Relaxed structures from a DFT study of Ir(cyclo[CCHCHCHCH])(CH2CHCHCH2) adsorbed on Ir(211)

They can include metastable forms and reference structures, such as a clean host or a free molecule. Learned potentials proposed many of the starting structures, and made any amorphous part.

A slab (C9H10Ir121), relaxed in rev-vdW-DF2 with the first 60 atoms held:
140
Lattice="13.643 0 0 -2.7286 13.3674 0 0 0 25" pbc="T T F"
Ir 6.822 0 6
Ir -0.273 1.337 6
Ir 6.276 2.674 6
Ir -0.819 4.01 6
Ir 5.73 5.347 6
Ir -1.364 6.684 6
Ir 5.184 8.02 6
Ir -1.91 9.357 6
Ir 4.639 10.694 6
Ir -2.456 12.031 6
Ir 2.183 0.446 6.788
Ir 8.732 1.782 6.788
Ir 1.637 3.119 6.788
Ir 8.186 4.456 6.788
Ir 1.091 5.792 6.788
Ir 7.64 7.129 6.788
Ir 0.546 8.466 6.788
Ir 7.094 9.803 6.788
Ir 0 11.139 6.788
Ir 6.549 12.476 6.788
Ir 11.187 0.891 7.575
Ir 4.093 2.228 7.575
Ir 10.642 3.565 7.575
Ir 3.547 4.901 7.575
Ir 10.096 6.238 7.575
Ir 3.002 7.575 7.575
Ir 9.55 8.912 7.575
Ir 2.456 10.248 7.575
Ir 9.004 11.585 7.575
Ir 1.91 12.922 7.575
Ir 0 0 8.363
Ir 6.549 1.337 8.363
Ir -0.546 2.674 8.363
Ir 6.003 4.01 8.363
Ir -1.091 5.347 8.363
Ir 5.457 6.684 8.363
Ir -1.637 8.02 8.363
Ir 4.912 9.357 8.363
Ir -2.183 10.694 8.363
Ir 4.366 12.031 8.363
Ir 9.004 0.446 9.151
Ir 1.91 1.782 9.151
Ir 8.459 3.119 9.151
Ir 1.364 4.456 9.151
Ir 7.913 5.792 9.151
Ir 0.819 7.129 9.151
Ir 7.367 8.466 9.151
Ir 0.273 9.803 9.151
Ir 6.822 11.139 9.151
Ir -0.273 12.476 9.151
Ir 4.366 0.891 9.938
Ir 10.914 2.228 9.938
Ir 3.82 3.565 9.938
Ir 10.369 4.901 9.938
Ir 3.274 6.238 9.938
Ir 9.823 7.575 9.938
Ir 2.729 8.912 9.938
Ir 9.277 10.248 9.938
Ir 2.183 11.585 9.938
Ir 8.732 12.922 9.938
Ir 13.345 1.336 10.719
Ir 6.246 2.661 10.712
Ir 12.802 4.011 10.723
Ir 5.705 5.333 10.699
Ir 12.253 6.684 10.729
Ir 5.16 8.012 10.711
Ir 11.714 9.353 10.729
Ir 4.611 10.682 10.728
Ir 11.159 12.022 10.728
Ir 4.06 13.365 10.716
Ir 8.697 1.776 11.448
Ir 8.153 4.448 11.45
Ir 2.144 0.436 11.459
Ir 1.601 3.12 11.46
Ir 1.062 5.797 11.464
Ir 7.617 7.123 11.457
Ir 0.522 8.466 11.462
Ir 7.067 9.798 11.463
Ir -0.028 11.132 11.463
Ir 6.517 12.471 11.454
Ir 11.197 0.887 12.254
Ir 4.093 2.213 12.266
Ir 10.649 3.581 12.255
Ir 3.548 4.918 12.269
Ir 10.112 6.269 12.296
Ir 2.997 7.588 12.255
Ir 9.548 8.91 12.302
Ir 2.454 10.248 12.298
Ir 9.024 11.565 12.295
Ir 1.909 12.901 12.301
Ir 13.631 0.004 13.141
Ir 6.543 1.33 13.136
Ir 13.083 2.681 13.142
Ir 5.991 3.996 13.121
Ir 5.465 6.635 13.113
Ir 4.904 9.391 13.12
Ir 4.357 12.031 13.107
Ir -1.077 5.369 13.156
Ir -1.629 8.032 13.159
Ir 11.447 10.695 13.155
Ir 7.902 5.716 13.749
Ir 8.972 0.46 13.778
Ir 1.871 1.798 13.78
Ir 8.432 3.096 13.775
Ir 1.357 4.465 13.785
Ir 0.832 7.146 13.801
Ir 7.29 8.444 13.809
Ir 0.241 9.811 13.784
Ir 6.789 11.213 13.758
Ir -0.321 12.485 13.782
Ir 4.236 0.911 14.499
Ir 10.814 2.214 14.494
Ir 3.721 3.549 14.502
Ir 10.281 4.836 14.501
Ir 3.253 6.244 14.545
Ir 8.622 12.953 14.504
Ir 9.675 7.508 14.596
Ir 2.676 8.891 14.622
Ir 9.12 10.248 14.596
Ir 2.1 11.608 14.587
Ir 5.193 8.076 15.322
C 7.216 8.445 15.939
C 8.282 7.45 16.316
C 7.828 9.766 16.32
C 3.025 10.848 16.52
H 4.019 11.311 16.514
H 8.043 6.419 16.582
H 7.219 10.628 16.6
C 9.48 8.136 16.724
C 3.008 9.389 16.691
C 9.198 9.582 16.724
C 1.887 11.695 16.714
H 0.945 11.247 17.045
C 4.278 8.728 17.113
H 2.086 8.997 17.148
H 2.065 12.706 17.092
H 10.28 7.697 17.321
H 9.777 10.291 17.315
H 4.976 9.4 17.635
H 4.102 7.824 17.717

A slab (C9H10Ir121), relaxed in rev-vdW-DF2 with the first 60 atoms held:
140
Lattice="13.643 0 0 -2.7286 13.3674 0 0 0 25" pbc="T T F"
Ir 6.822 0 6
Ir -0.273 1.337 6
Ir 6.276 2.674 6
Ir -0.819 4.01 6
Ir 5.73 5.347 6
Ir -1.364 6.684 6
Ir 5.184 8.02 6
Ir -1.91 9.357 6
Ir 4.639 10.694 6
Ir -2.456 12.031 6
Ir 2.183 0.446 6.788
Ir 8.732 1.782 6.788
Ir 1.637 3.119 6.788
Ir 8.186 4.456 6.788
Ir 1.091 5.792 6.788
Ir 7.64 7.129 6.788
Ir 0.546 8.466 6.788
Ir 7.094 9.803 6.788
Ir 0 11.139 6.788
Ir 6.549 12.476 6.788
Ir 11.187 0.891 7.575
Ir 4.093 2.228 7.575
Ir 10.642 3.565 7.575
Ir 3.547 4.901 7.575
Ir 10.096 6.238 7.575
Ir 3.002 7.575 7.575
Ir 9.55 8.912 7.575
Ir 2.456 10.248 7.575
Ir 9.004 11.585 7.575
Ir 1.91 12.922 7.575
Ir 0 0 8.363
Ir 6.549 1.337 8.363
Ir -0.546 2.674 8.363
Ir 6.003 4.01 8.363
Ir -1.091 5.347 8.363
Ir 5.457 6.684 8.363
Ir -1.637 8.02 8.363
Ir 4.912 9.357 8.363
Ir -2.183 10.694 8.363
Ir 4.366 12.031 8.363
Ir 9.004 0.446 9.151
Ir 1.91 1.782 9.151
Ir 8.459 3.119 9.151
Ir 1.364 4.456 9.151
Ir 7.913 5.792 9.151
Ir 0.819 7.129 9.151
Ir 7.367 8.466 9.151
Ir 0.273 9.803 9.151
Ir 6.822 11.139 9.151
Ir -0.273 12.476 9.151
Ir 4.366 0.891 9.938
Ir 10.914 2.228 9.938
Ir 3.82 3.565 9.938
Ir 10.369 4.901 9.938
Ir 3.274 6.238 9.938
Ir 9.823 7.575 9.938
Ir 2.729 8.912 9.938
Ir 9.277 10.248 9.938
Ir 2.183 11.585 9.938
Ir 8.732 12.922 9.938
Ir 13.348 1.333 10.722
Ir 6.25 2.658 10.692
Ir 12.798 4.008 10.722
Ir 5.699 5.345 10.715
Ir 12.264 6.683 10.718
Ir 5.155 8.022 10.709
Ir 11.713 9.35 10.722
Ir 4.608 10.692 10.718
Ir 11.164 12.028 10.721
Ir 4.063 13.358 10.717
Ir 2.153 0.441 11.457
Ir 8.695 1.778 11.464
Ir 1.61 3.118 11.462
Ir 8.143 4.459 11.472
Ir 1.067 5.782 11.454
Ir 7.595 7.119 11.477
Ir 0.519 8.459 11.462
Ir 7.055 9.794 11.459
Ir -0.028 11.136 11.465
Ir 6.512 12.468 11.454
Ir 11.195 0.894 12.257
Ir 4.09 2.217 12.272
Ir 10.65 3.57 12.258
Ir 3.54 4.896 12.277
Ir 10.087 6.24 12.26
Ir 3.015 7.559 12.276
Ir 9.56 8.912 12.262
Ir 2.466 10.258 12.278
Ir 9.006 11.584 12.255
Ir 1.907 12.955 12.309
Ir 6.563 1.343 13.078
Ir -0.542 2.684 13.149
Ir 6.011 4.004 13.08
Ir 5.455 6.703 13.13
Ir 11.989 8.022 13.144
Ir 4.907 9.361 13.117
Ir 11.456 10.687 13.138
Ir 4.368 12.038 13.143
Ir 10.899 13.349 13.147
Ir 12.545 5.353 13.157
Ir 8.999 0.439 13.784
Ir 1.852 1.752 13.754
Ir 8.471 3.117 13.789
Ir 1.325 4.474 13.787
Ir 0.793 7.118 13.777
Ir 7.364 8.484 13.789
Ir 0.255 9.795 13.788
Ir 6.799 11.142 13.785
Ir -0.29 12.488 13.787
Ir 7.863 5.776 13.883
Ir 10.829 2.204 14.503
Ir 3.713 3.52 14.516
Ir 10.278 4.886 14.506
Ir 9.717 7.554 14.506
Ir 9.179 10.239 14.505
Ir 2.081 11.551 14.508
Ir 8.637 12.902 14.502
Ir 3.215 6.264 14.611
Ir 2.619 8.879 14.551
Ir 4.33 0.86 14.664
Ir 5.634 5.224 15.402
H 6.867 2.084 15.928
C 5.799 2.141 16.132
C 5.038 3.409 16.179
H 6.242 7.687 16.409
C 3.467 8.475 16.445
H 4.451 8.96 16.492
C 3.682 3.022 16.607
C 3.497 6.993 16.626
C 5.025 1.066 16.691
C 3.672 1.546 16.761
C 6.056 6.714 16.875
H 5.418 0.143 17.114
H 2.98 3.658 17.149
C 4.713 6.278 17.095
H 2.586 6.611 17.113
H 2.752 8.977 17.119
H 2.846 0.993 17.203
H 6.844 6.387 17.559
H 4.537 5.541 17.885

A slab (C9H10Ir121), relaxed in rev-vdW-DF2 with the first 60 atoms held:
140
Lattice="13.643 0 0 -2.7286 13.3674 0 0 0 25" pbc="T T F"
Ir 6.822 0 6
Ir -0.273 1.337 6
Ir 6.276 2.674 6
Ir -0.819 4.01 6
Ir 5.73 5.347 6
Ir -1.364 6.684 6
Ir 5.184 8.02 6
Ir -1.91 9.357 6
Ir 4.639 10.694 6
Ir -2.456 12.031 6
Ir 2.183 0.446 6.788
Ir 8.732 1.782 6.788
Ir 1.637 3.119 6.788
Ir 8.186 4.456 6.788
Ir 1.091 5.792 6.788
Ir 7.64 7.129 6.788
Ir 0.546 8.466 6.788
Ir 7.094 9.803 6.788
Ir 0 11.139 6.788
Ir 6.549 12.476 6.788
Ir 11.187 0.891 7.575
Ir 4.093 2.228 7.575
Ir 10.642 3.565 7.575
Ir 3.547 4.901 7.575
Ir 10.096 6.238 7.575
Ir 3.002 7.575 7.575
Ir 9.55 8.912 7.575
Ir 2.456 10.248 7.575
Ir 9.004 11.585 7.575
Ir 1.91 12.922 7.575
Ir 0 0 8.363
Ir 6.549 1.337 8.363
Ir -0.546 2.674 8.363
Ir 6.003 4.01 8.363
Ir -1.091 5.347 8.363
Ir 5.457 6.684 8.363
Ir -1.637 8.02 8.363
Ir 4.912 9.357 8.363
Ir -2.183 10.694 8.363
Ir 4.366 12.031 8.363
Ir 9.004 0.446 9.151
Ir 1.91 1.782 9.151
Ir 8.459 3.119 9.151
Ir 1.364 4.456 9.151
Ir 7.913 5.792 9.151
Ir 0.819 7.129 9.151
Ir 7.367 8.466 9.151
Ir 0.273 9.803 9.151
Ir 6.822 11.139 9.151
Ir -0.273 12.476 9.151
Ir 4.366 0.891 9.938
Ir 10.914 2.228 9.938
Ir 3.82 3.565 9.938
Ir 10.369 4.901 9.938
Ir 3.274 6.238 9.938
Ir 9.823 7.575 9.938
Ir 2.729 8.912 9.938
Ir 9.277 10.248 9.938
Ir 2.183 11.585 9.938
Ir 8.732 12.922 9.938
Ir 13.343 1.332 10.726
Ir 6.257 2.666 10.728
Ir 12.799 4.001 10.726
Ir 5.701 5.339 10.725
Ir 12.25 6.682 10.712
Ir 5.159 8.016 10.719
Ir 11.706 9.349 10.713
Ir 4.614 10.692 10.72
Ir 11.163 12.022 10.705
Ir 4.066 13.365 10.728
Ir 1.061 5.786 11.448
Ir 0.511 8.459 11.448
Ir 2.153 0.442 11.46
Ir 8.709 1.777 11.461
Ir 1.62 3.116 11.461
Ir 8.154 4.445 11.456
Ir 7.598 7.121 11.456
Ir 7.056 9.801 11.458
Ir -0.033 11.134 11.451
Ir 6.518 12.477 11.464
Ir 11.17 0.914 12.289
Ir 4.091 2.226 12.301
Ir 10.643 3.552 12.288
Ir 3.568 4.882 12.295
Ir 10.092 6.231 12.267
Ir 3.01 7.569 12.255
Ir 9.549 8.915 12.254
Ir 2.462 10.261 12.255
Ir 9.004 11.605 12.272
Ir 1.917 12.947 12.294
Ir -0.557 2.721 13.123
Ir 5.994 4.006 13.145
Ir 12.541 5.355 13.126
Ir 5.453 6.679 13.145
Ir 11.994 8.022 13.137
Ir 4.899 9.353 13.139
Ir 11.447 10.685 13.125
Ir 4.367 12.034 13.149
Ir 10.899 13.346 13.137
Ir 6.556 1.34 13.157
Ir 8.996 0.422 13.791
Ir 1.835 1.761 13.812
Ir 8.434 3.124 13.775
Ir 1.325 4.524 13.755
Ir 7.882 5.791 13.781
Ir 0.783 7.141 13.775
Ir 7.341 8.472 13.778
Ir 0.242 9.781 13.774
Ir 6.807 11.136 13.789
Ir -0.292 12.404 13.754
Ir 10.263 4.931 14.497
Ir 3.164 6.267 14.503
Ir 9.707 7.564 14.498
Ir 2.624 8.894 14.495
Ir 9.179 10.22 14.503
Ir 2.09 11.516 14.499
Ir 8.706 12.896 14.542
Ir 4.239 0.822 14.586
Ir 3.67 3.568 14.589
Ir 10.836 2.212 14.653
Ir -0.16 1.279 15.413
C 1.845 1.735 15.933
C 2.922 0.758 16.325
C 2.427 3.069 16.322
H 1.805 3.919 16.608
H -0.038 13.1 16.618
C 4.111 1.47 16.716
C 10.145 2.028 16.687
C 3.803 2.91 16.715
C 11.251 2.932 16.684
H 9.14 2.438 16.807
H 11.04 4.008 16.786
C 12.632 2.542 17.004
H 10.265 1.013 17.07
H -0.328 3.38 17.17
H 4.932 1.047 17.296
H 4.376 3.632 17.297
C 12.996 1.251 17.498
H 12.219 0.515 17.719
H 0.245 1.163 18.122
